Relaxed structures: Pm-3m KMgF3(100) on Pbam PbZrO3(100)

6 cells of KMgF3(100) on 1 of PbZrO3(100), with [010] along [001]; the film is strained by +3.7% and −0.4% in the plane and −0.7% along its normal. The learned potential PET-MAD placed the film on the substrate, for up to three pairs of terminations. DFT then relaxed up to 6 Å on each side of the interface, with the rest of the substrate held and the rest of the film rigid, and the same atoms of each slab alone.

The interface (90 F, 30 K, 30 Mg, 84 O, 28 Pb and 28 Zr atoms), relaxed in r2SCAN+rVV10:
290
Lattice="8.193 0 0 0 11.8044 0 0 0 56" pbc="T T F"
O 0.012 1.425 7.411
O 4.096 1.377 7.475
Zr 2.069 1.296 8.026
Zr 6.126 1.264 8.015
Pb 8.155 4.048 8.169
Pb 4.178 4.566 8.23
Pb 8.129 7.485 8.875
O 6.296 2.93 8.993
O 1.898 2.95 9.039
O 2.515 5.718 9.213
O 5.843 5.673 9.191
O 2.061 11.709 9.302
O 6.102 11.785 9.389
O 6.601 8.797 9.495
O 1.728 8.575 9.721
O 0.02 4.567 10.389
Pb 3.655 7.378 10.362
O 4.118 3.993 10.609
Zr 2.071 4.438 10.835
Zr 6.157 10.19 10.775
Zr 1.995 10.26 10.796
Zr 6.132 4.52 10.863
O 4.073 9.98 10.949
Pb 8.167 1.464 11.111
Pb 4.146 1.39 11.152
O 8.188 10.736 11.221
O 6.383 2.796 12.056
O 1.809 2.853 12.107
O 2.296 5.982 12.149
O 2.432 0.032 12.265
O 5.747 0.02 12.281
O 5.976 5.851 12.322
O 6.354 9.026 12.523
O 1.865 9.049 12.557
O 0 1.11 13.448
Pb 0 10.284 13.504
Pb 4.096 10.354 13.461
O 4.096 1.858 13.591
Zr 2.051 7.371 13.693
Zr 6.142 7.371 13.693
Zr 2.051 1.469 13.793
Zr 6.142 1.469 13.793
O 4.096 7.76 13.894
Pb 0 4.382 13.981
Pb 4.096 4.452 14.024
O 0 7.013 14.037
O 1.786 3.086 15.031
O 6.407 3.086 15.031
O 2.232 0 15.213
O 5.961 0 15.213
O 2.439 5.902 15.213
O 5.754 5.902 15.213
O 1.786 8.718 15.394
O 6.407 8.718 15.394
O 0 4.792 16.389
Pb 0 7.422 16.444
Pb 4.096 7.352 16.401
O 4.096 4.045 16.531
Zr 2.051 10.335 16.633
Zr 6.142 10.335 16.633
Zr 2.051 4.433 16.733
Zr 6.142 4.433 16.733
O 4.096 9.947 16.834
Pb 0 1.52 16.922
Pb 4.096 1.45 16.964
O 0 10.694 16.977
O 1.786 2.816 17.971
O 6.407 2.816 17.971
O 2.439 0 18.153
O 5.754 0 18.153
O 2.232 5.902 18.153
O 5.961 5.902 18.153
O 1.786 8.989 18.335
O 6.407 8.989 18.335
O 0 1.11 19.329
Pb 4.096 10.354 19.342
Pb 0 10.284 19.384
O 4.096 1.858 19.472
Zr 2.051 7.371 19.573
Zr 6.142 7.371 19.573
Zr 2.051 1.469 19.673
Zr 6.142 1.469 19.673
O 4.096 7.76 19.775
Pb 0 4.382 19.862
Pb 4.096 4.452 19.905
O 0 7.013 19.917
O 1.786 3.086 20.912
O 6.407 3.086 20.912
O 2.232 0 21.093
O 5.961 0 21.093
O 2.439 5.902 21.093
O 5.754 5.902 21.093
O 1.786 8.718 21.275
O 6.407 8.718 21.275
O 0 4.792 22.269
Pb 0 7.422 22.325
Pb 4.096 7.352 22.282
O 4.096 4.045 22.412
Zr 2.051 10.335 22.513
Zr 6.142 10.335 22.513
Zr 2.051 4.433 22.613
Zr 6.142 4.433 22.613
O 4.096 9.947 22.715
Pb 8.17 1.523 22.83
Pb 4.043 1.426 22.869
O 0.003 10.612 22.88
O 1.795 2.784 23.789
O 6.002 5.993 23.95
O 5.749 0.032 23.972
O 6.52 2.928 23.963
O 2.433 11.802 24.005
O 2.269 5.836 24.148
O 1.892 8.992 24.243
O 6.325 9.07 24.298
O 8.187 1.034 25.133
Pb 4.124 10.391 25.162
O 4.068 1.804 25.338
Pb 8.179 10.315 25.251
Zr 6.097 7.342 25.387
Zr 2.027 7.379 25.485
Zr 1.997 1.45 25.572
Zr 6.112 1.511 25.61
O 4.123 7.754 25.745
O 8.19 7.37 25.841
Pb 7.94 4.233 25.919
Pb 3.559 4.365 25.963
O 1.75 3.16 26.579
O 6.589 2.884 26.895
O 6.064 11.681 26.873
O 2.433 6.037 27.047
O 2.154 11.768 26.964
O 6.045 6.138 27.085
O 2.057 8.76 27.32
O 6.322 8.78 27.405
Pb 4.037 7.273 28.012
Pb 7.803 7.177 28.054
Zr 2.095 10.408 28.331
Zr 6.199 10.474 28.356
O 4.156 10.354 28.844
O 0.055 10.479 28.845
F 2.123 10.501 30.623
F 6.218 10.534 30.637
F 0.108 4.623 30.822
F 4.207 4.62 30.81
Mg 0.082 10.531 30.847
Mg 4.166 10.508 30.848
F 0.097 0.711 30.94
F 4.187 0.701 30.891
F 6.244 2.646 30.917
Mg 0.1 2.666 30.932
F 2.154 2.651 30.899
Mg 4.201 2.662 30.942
F 2.171 6.598 30.938
F 6.264 6.603 30.886
Mg 0.143 6.557 31.019
Mg 4.217 6.557 31.028
F 0.096 8.522 30.98
F 4.203 8.518 31.053
K 2.144 0.717 32.815
K 6.24 0.712 32.817
K 2.158 4.587 32.837
K 6.258 4.592 32.832
F 0.091 10.524 32.82
F 4.178 10.55 32.822
F 0.107 2.693 32.885
F 4.196 2.68 32.887
F 0.105 6.529 32.925
F 4.224 6.501 32.931
K 2.148 8.537 32.862
K 6.252 8.533 32.857
F 0.1 0.677 34.822
F 4.199 0.678 34.831
Mg 0.103 2.647 34.848
F 2.151 2.636 34.843
F 6.248 2.638 34.84
F 0.104 8.551 34.825
F 4.199 8.551 34.817
Mg 0.1 10.52 34.821
F 2.147 10.516 34.812
Mg 4.195 10.521 34.82
F 6.244 10.514 34.808
Mg 4.2 2.646 34.851
F 0.105 4.609 34.874
F 4.2 4.606 34.88
Mg 0.105 6.573 34.868
F 2.154 6.587 34.853
Mg 4.204 6.571 34.869
F 6.252 6.587 34.861
K 2.151 0.677 36.812
K 6.248 0.677 36.812
F 0.103 2.644 36.812
F 4.199 2.644 36.812
K 2.151 4.612 36.812
K 6.248 4.612 36.812
F 0.103 6.579 36.812
F 4.199 6.579 36.812
K 2.151 8.546 36.812
K 6.248 8.546 36.812
F 0.103 10.514 36.812
F 4.199 10.514 36.812
F 0.103 0.677 38.773
F 4.199 0.677 38.773
Mg 0.103 2.644 38.773
F 2.151 2.644 38.773
Mg 4.199 2.644 38.773
F 6.248 2.644 38.773
F 0.103 4.612 38.773
F 4.199 4.612 38.773
Mg 0.103 6.579 38.773
F 2.151 6.579 38.773
Mg 4.199 6.579 38.773
F 6.248 6.579 38.773
F 0.103 8.546 38.773
F 4.199 8.546 38.773
Mg 0.103 10.514 38.773
F 2.151 10.514 38.773
Mg 4.199 10.514 38.773
F 6.248 10.514 38.773
K 2.151 0.677 40.735
K 6.248 0.677 40.735
F 0.103 2.644 40.735
F 4.199 2.644 40.735
K 2.151 4.612 40.735
K 6.248 4.612 40.735
F 0.103 6.579 40.735
F 4.199 6.579 40.735
K 2.151 8.546 40.735
K 6.248 8.546 40.735
F 0.103 10.514 40.735
F 4.199 10.514 40.735
F 0.103 0.677 42.697
F 4.199 0.677 42.697
Mg 0.103 2.644 42.697
F 2.151 2.644 42.697
Mg 4.199 2.644 42.697
F 6.248 2.644 42.697
F 0.103 4.612 42.697
F 4.199 4.612 42.697
Mg 0.103 6.579 42.697
F 2.151 6.579 42.697
Mg 4.199 6.579 42.697
F 6.248 6.579 42.697
F 0.103 8.546 42.697
F 4.199 8.546 42.697
Mg 0.103 10.514 42.697
F 2.151 10.514 42.697
Mg 4.199 10.514 42.697
F 6.248 10.514 42.697
K 2.149 0.673 44.65
K 6.245 0.673 44.65
K 2.149 4.608 44.65
K 6.245 4.608 44.65
K 2.149 8.543 44.65
K 6.245 8.543 44.65
F 0.101 2.645 44.666
F 4.198 2.645 44.666
F 0.101 6.58 44.666
F 4.198 6.58 44.666
F 0.101 10.514 44.666
F 4.198 10.514 44.666
F 0.102 0.677 46.623
F 4.199 0.677 46.623
Mg 0.101 2.644 46.643
F 2.15 2.644 46.626
Mg 4.197 2.644 46.643
F 6.246 2.644 46.626
F 0.102 4.612 46.623
F 4.199 4.612 46.623
Mg 0.101 6.579 46.643
F 2.15 6.579 46.626
Mg 4.197 6.579 46.643
F 6.246 6.579 46.626
F 0.102 8.547 46.623
F 4.199 8.547 46.623
Mg 0.101 10.514 46.643
F 2.15 10.514 46.626
Mg 4.197 10.514 46.643
F 6.246 10.514 46.626
K 2.151 0.676 48.509
K 6.248 0.676 48.509
K 2.151 4.611 48.509
K 6.248 4.611 48.509
K 2.151 8.546 48.509
K 6.248 8.546 48.509
F 0.099 2.645 48.604
F 4.196 2.645 48.604
F 0.099 6.58 48.604
F 4.196 6.58 48.604
F 0.099 10.515 48.604
F 4.196 10.515 48.604

The strained slab of Pm-3m KMgF3(100) alone (90 F, 30 K and 30 Mg atoms), relaxed in r2SCAN+rVV10:
150
Lattice="8.193 0 0 0 11.8044 0 0 0 32" pbc="T T F"
F 0.104 0.669 7.101
F 4.2 0.668 7.099
F 0.103 4.603 7.1
F 4.199 4.604 7.1
F 0.102 8.539 7.099
F 4.201 8.539 7.098
F 2.154 2.635 7.188
F 6.25 2.635 7.188
F 2.154 6.569 7.186
F 6.25 6.568 7.186
F 2.154 10.504 7.191
F 6.25 10.503 7.19
Mg 0.106 2.636 7.253
Mg 4.202 2.636 7.253
Mg 0.105 6.571 7.254
Mg 4.202 6.572 7.254
Mg 0.106 10.506 7.256
Mg 4.203 10.505 7.257
K 2.155 0.67 9.118
K 6.253 0.67 9.124
K 2.155 4.601 9.119
K 6.249 4.599 9.123
K 2.156 8.536 9.124
K 6.255 8.536 9.122
F 0.106 2.635 9.179
F 4.203 2.635 9.179
F 0.105 6.57 9.18
F 4.202 6.571 9.18
F 0.106 10.505 9.181
F 4.203 10.504 9.181
F 0.105 0.668 11.137
F 4.203 0.668 11.138
Mg 0.108 2.635 11.146
F 2.155 2.635 11.137
Mg 4.203 2.635 11.146
F 6.252 2.636 11.137
F 0.106 4.602 11.137
F 4.202 4.603 11.136
Mg 0.107 6.57 11.146
F 2.155 6.57 11.137
Mg 4.204 6.571 11.146
F 6.251 6.57 11.137
F 0.106 8.537 11.137
F 4.201 8.537 11.137
Mg 0.108 10.505 11.148
F 2.156 10.505 11.139
Mg 4.204 10.505 11.148
F 6.252 10.504 11.139
K 2.156 0.667 13.109
K 6.253 0.667 13.109
F 0.108 2.635 13.109
F 4.205 2.635 13.109
K 2.156 4.602 13.109
K 6.253 4.602 13.109
F 0.108 6.57 13.109
F 4.205 6.57 13.109
K 2.156 8.537 13.109
K 6.253 8.537 13.109
F 0.108 10.505 13.109
F 4.205 10.505 13.109
F 0.108 0.667 15.071
F 4.205 0.667 15.071
Mg 0.108 2.635 15.071
F 2.156 2.635 15.071
Mg 4.205 2.635 15.071
F 6.253 2.635 15.071
F 0.108 4.602 15.071
F 4.205 4.602 15.071
Mg 0.108 6.57 15.071
F 2.156 6.57 15.071
Mg 4.205 6.57 15.071
F 6.253 6.57 15.071
F 0.108 8.537 15.071
F 4.205 8.537 15.071
Mg 0.108 10.505 15.071
F 2.156 10.505 15.071
Mg 4.205 10.505 15.071
F 6.253 10.505 15.071
K 2.156 0.667 17.032
K 6.253 0.667 17.032
F 0.108 2.635 17.032
F 4.205 2.635 17.032
K 2.156 4.602 17.032
K 6.253 4.602 17.032
F 0.108 6.57 17.032
F 4.205 6.57 17.032
K 2.156 8.537 17.032
K 6.253 8.537 17.032
F 0.108 10.505 17.032
F 4.205 10.505 17.032
F 0.108 0.667 18.994
F 4.205 0.667 18.994
Mg 0.108 2.635 18.994
F 2.156 2.635 18.994
Mg 4.205 2.635 18.994
F 6.253 2.635 18.994
F 0.108 4.602 18.994
F 4.205 4.602 18.994
Mg 0.108 6.57 18.994
F 2.156 6.57 18.994
Mg 4.205 6.57 18.994
F 6.253 6.57 18.994
F 0.108 8.537 18.994
F 4.205 8.537 18.994
Mg 0.108 10.505 18.994
F 2.156 10.505 18.994
Mg 4.205 10.505 18.994
F 6.253 10.505 18.994
K 2.154 0.664 20.947
K 6.25 0.664 20.947
K 2.154 4.599 20.947
K 6.25 4.599 20.947
K 2.154 8.534 20.947
K 6.25 8.534 20.947
F 0.106 2.635 20.964
F 4.203 2.635 20.964
F 0.106 6.57 20.964
F 4.203 6.57 20.964
F 0.106 10.505 20.964
F 4.203 10.505 20.964
F 0.108 0.668 22.921
F 4.204 0.668 22.921
Mg 0.106 2.635 22.941
F 2.155 2.635 22.924
Mg 4.202 2.635 22.941
F 6.252 2.635 22.924
F 0.108 4.603 22.921
F 4.204 4.603 22.921
Mg 0.106 6.57 22.941
F 2.155 6.57 22.924
Mg 4.202 6.57 22.941
F 6.252 6.57 22.924
F 0.108 8.537 22.921
F 4.204 8.537 22.921
Mg 0.106 10.505 22.941
F 2.155 10.505 22.924
Mg 4.202 10.505 22.941
F 6.252 10.505 22.924
K 2.156 0.667 24.807
K 6.253 0.667 24.807
K 2.156 4.601 24.807
K 6.253 4.601 24.807
K 2.156 8.536 24.807
K 6.253 8.536 24.807
F 0.105 2.636 24.902
F 4.201 2.636 24.902
F 0.105 6.571 24.902
F 4.201 6.571 24.902
F 0.105 10.506 24.902
F 4.201 10.506 24.902

The interface (90 F, 30 K, 30 Mg, 84 O, 28 Pb and 28 Zr atoms), relaxed in r2SCAN+rVV10:
290
Lattice="8.193 0 0 0 11.8044 0 0 0 56" pbc="T T F"
O 0.007 1.377 7.431
O 4.104 1.502 7.486
Zr 2.041 1.475 8.024
Zr 6.163 1.473 8.023
Pb 8.182 10.057 8.108
Pb 4.089 4.586 8.298
O 2.058 3.02 9.135
O 6.141 3.011 9.143
O 6.246 11.742 9.22
O 1.964 11.758 9.235
O 2.587 5.87 9.427
O 5.597 5.867 9.427
O 1.409 8.964 9.41
O 6.775 8.955 9.41
Pb 8.192 7.52 10.509
Pb 4.096 7.162 10.574
O 4.095 3.99 10.773
Zr 1.996 4.463 10.811
Zr 6.194 4.461 10.81
O 8.192 4.584 10.768
Zr 2.071 10.354 10.783
Zr 6.12 10.352 10.785
O 4.096 9.983 10.904
Pb 8.191 1.55 11.052
Pb 4.093 1.709 11.121
O 0 10.818 11.195
O 1.896 2.721 12.041
O 6.296 2.724 12.045
O 2.292 5.879 12.296
O 5.897 5.881 12.294
O 1.703 8.872 12.312
O 6.491 8.872 12.311
O 2.407 11.7 12.357
O 5.786 11.702 12.353
O 0 1.11 13.432
Pb 4.096 10.354 13.445
Pb 0 10.284 13.487
O 4.096 1.858 13.575
Zr 2.051 7.371 13.676
Zr 6.142 7.371 13.676
Zr 2.051 1.469 13.776
Zr 6.142 1.469 13.776
O 4.096 7.76 13.878
Pb 0 4.382 13.965
Pb 4.096 4.452 14.008
O 0 7.013 14.02
O 1.786 3.086 15.014
O 6.407 3.086 15.014
O 2.232 0 15.196
O 5.961 0 15.196
O 2.439 5.902 15.196
O 5.754 5.902 15.196
O 1.786 8.718 15.378
O 6.407 8.718 15.378
O 0 4.792 16.372
Pb 0 7.422 16.428
Pb 4.096 7.352 16.385
O 4.096 4.045 16.515
Zr 2.051 10.335 16.616
Zr 6.142 10.335 16.616
Zr 2.051 4.433 16.716
Zr 6.142 4.433 16.716
O 4.096 9.947 16.818
Pb 0 1.52 16.905
Pb 4.096 1.45 16.948
O 0 10.694 16.961
O 1.786 2.816 17.955
O 6.407 2.816 17.955
O 2.439 0 18.137
O 5.754 0 18.137
O 2.232 5.902 18.137
O 5.961 5.902 18.137
O 1.786 8.989 18.318
O 6.407 8.989 18.318
O 0 1.11 19.312
Pb 4.096 10.354 19.325
Pb 0 10.284 19.368
O 4.096 1.858 19.455
Zr 2.051 7.371 19.557
Zr 6.142 7.371 19.557
Zr 2.051 1.469 19.657
Zr 6.142 1.469 19.657
Pb 0 4.382 19.845
O 4.096 7.76 19.758
Pb 4.096 4.452 19.888
O 0 7.013 19.901
O 1.786 3.086 20.895
O 6.407 3.086 20.895
O 2.232 0 21.077
O 5.961 0 21.077
O 2.439 5.902 21.077
O 5.754 5.902 21.077
O 1.786 8.718 21.258
O 6.407 8.718 21.258
O 0 4.792 22.253
Pb 0 7.422 22.308
Pb 4.096 7.352 22.265
O 4.096 4.045 22.395
Zr 2.051 10.335 22.497
Zr 6.142 10.335 22.497
Zr 2.051 4.433 22.597
Zr 6.142 4.433 22.597
Pb 4.098 1.341 22.74
O 4.096 9.947 22.698
Pb 0.007 1.458 22.858
O 0.002 10.602 22.855
O 2.386 0.127 23.887
O 5.811 0.124 23.89
O 1.67 2.942 23.977
O 6.529 2.94 23.978
O 2.29 5.955 23.963
O 5.914 5.953 23.963
O 1.946 9.114 24.268
O 6.263 9.111 24.263
O 0.005 0.959 25.137
Pb 4.101 10.076 25.161
Pb 0.007 10.221 25.246
O 4.102 1.811 25.395
Zr 2.097 1.45 25.5
Zr 6.107 1.45 25.495
O 0.012 7.33 25.545
Zr 2.011 7.344 25.466
Zr 6.204 7.346 25.466
O 4.108 7.81 25.503
Pb 0.004 4.261 25.701
Pb 4.11 4.638 25.662
O 1.421 2.859 26.811
O 6.767 2.866 26.81
O 2.613 5.927 26.812
O 5.606 5.927 26.811
O 1.94 0.059 27.068
O 6.308 0.069 27.081
O 2.154 8.78 27.188
O 6.092 8.782 27.18
Pb 4.106 7.212 27.948
Pb 8.183 1.678 28.049
Zr 2.082 10.34 28.3
Zr 6.184 10.333 28.3
O 0.04 10.418 28.825
O 4.137 10.355 28.805
F 2.102 10.374 30.585
F 6.195 10.37 30.585
F 0.073 4.477 30.815
F 4.17 4.484 30.815
Mg 0.054 10.374 30.831
Mg 4.15 10.397 30.819
F 4.166 0.586 30.913
F 2.111 2.507 30.907
F 6.231 2.506 30.898
F 2.127 6.456 30.904
F 6.212 6.456 30.907
F 0.068 8.382 30.924
F 0.069 0.567 31.028
Mg 0.078 2.539 31.04
Mg 4.17 2.537 30.955
Mg 0.072 6.431 30.95
Mg 4.171 6.434 31.005
F 4.163 8.403 31.006
K 2.132 0.566 32.839
K 6.203 0.566 32.837
K 2.128 4.491 32.838
K 6.217 4.489 32.837
K 2.111 8.396 32.828
K 6.222 8.396 32.829
F 0.064 10.357 32.81
F 4.161 10.417 32.804
F 0.075 2.584 32.934
F 4.175 2.558 32.891
F 0.076 6.403 32.89
F 4.172 6.391 32.916
F 0.076 0.545 34.814
F 4.172 0.548 34.822
F 2.127 2.509 34.846
F 6.219 2.509 34.847
F 2.124 6.46 34.844
F 6.221 6.459 34.844
F 0.075 8.419 34.822
F 4.172 8.423 34.811
Mg 0.073 10.383 34.815
F 2.122 10.386 34.801
Mg 4.17 10.387 34.814
F 6.218 10.386 34.801
Mg 0.076 2.521 34.87
Mg 4.173 2.521 34.853
F 0.077 4.487 34.878
F 4.173 4.483 34.87
Mg 0.076 6.448 34.852
Mg 4.173 6.449 34.861
K 2.124 0.549 36.809
K 6.22 0.549 36.809
F 0.075 2.517 36.809
F 4.172 2.517 36.809
K 2.124 4.484 36.809
K 6.22 4.484 36.809
F 0.075 6.452 36.809
F 4.172 6.452 36.809
K 2.124 8.419 36.809
K 6.22 8.419 36.809
F 0.075 10.386 36.809
F 4.172 10.386 36.809
F 0.075 0.549 38.771
F 4.172 0.549 38.771
Mg 0.075 2.517 38.771
F 2.124 2.517 38.771
Mg 4.172 2.517 38.771
F 6.22 2.517 38.771
F 0.075 4.484 38.771
F 4.172 4.484 38.771
Mg 0.075 6.452 38.771
F 2.124 6.452 38.771
Mg 4.172 6.452 38.771
F 6.22 6.452 38.771
F 0.075 8.419 38.771
F 4.172 8.419 38.771
Mg 0.075 10.386 38.771
F 2.124 10.386 38.771
Mg 4.172 10.386 38.771
F 6.22 10.386 38.771
K 2.124 0.549 40.733
K 6.22 0.549 40.733
F 0.075 2.517 40.733
F 4.172 2.517 40.733
K 2.124 4.484 40.733
K 6.22 4.484 40.733
F 0.075 6.452 40.733
F 4.172 6.452 40.733
K 2.124 8.419 40.733
K 6.22 8.419 40.733
F 0.075 10.386 40.733
F 4.172 10.386 40.733
F 0.075 0.549 42.694
F 4.172 0.549 42.694
Mg 0.075 2.517 42.694
F 2.124 2.517 42.694
Mg 4.172 2.517 42.694
F 6.22 2.517 42.694
F 0.075 4.484 42.694
F 4.172 4.484 42.694
Mg 0.075 6.452 42.694
F 2.124 6.452 42.694
Mg 4.172 6.452 42.694
F 6.22 6.452 42.694
F 0.075 8.419 42.694
F 4.172 8.419 42.694
Mg 0.075 10.386 42.694
F 2.124 10.386 42.694
Mg 4.172 10.386 42.694
F 6.22 10.386 42.694
K 2.121 0.546 44.647
K 6.218 0.546 44.647
K 2.121 4.481 44.647
K 6.218 4.481 44.647
K 2.121 8.415 44.647
K 6.218 8.415 44.647
F 0.073 2.517 44.664
F 4.17 2.517 44.664
F 0.073 6.452 44.664
F 4.17 6.452 44.664
F 0.073 10.387 44.664
F 4.17 10.387 44.664
F 0.075 0.55 46.621
F 4.171 0.55 46.621
Mg 0.073 2.517 46.641
F 2.122 2.517 46.624
Mg 4.169 2.517 46.641
F 6.219 2.517 46.624
F 0.075 4.484 46.621
F 4.171 4.484 46.621
Mg 0.073 6.452 46.641
F 2.122 6.452 46.624
Mg 4.169 6.452 46.641
F 6.219 6.452 46.624
F 0.075 8.419 46.621
F 4.171 8.419 46.621
Mg 0.073 10.386 46.641
F 2.122 10.386 46.624
Mg 4.169 10.386 46.641
F 6.219 10.386 46.624
K 2.124 0.548 48.507
K 6.22 0.548 48.507
K 2.124 4.483 48.507
K 6.22 4.483 48.507
K 2.124 8.418 48.507
K 6.22 8.418 48.507
F 0.072 2.518 48.602
F 4.168 2.518 48.602
F 0.072 6.453 48.602
F 4.168 6.453 48.602
F 0.072 10.387 48.602
F 4.168 10.387 48.602
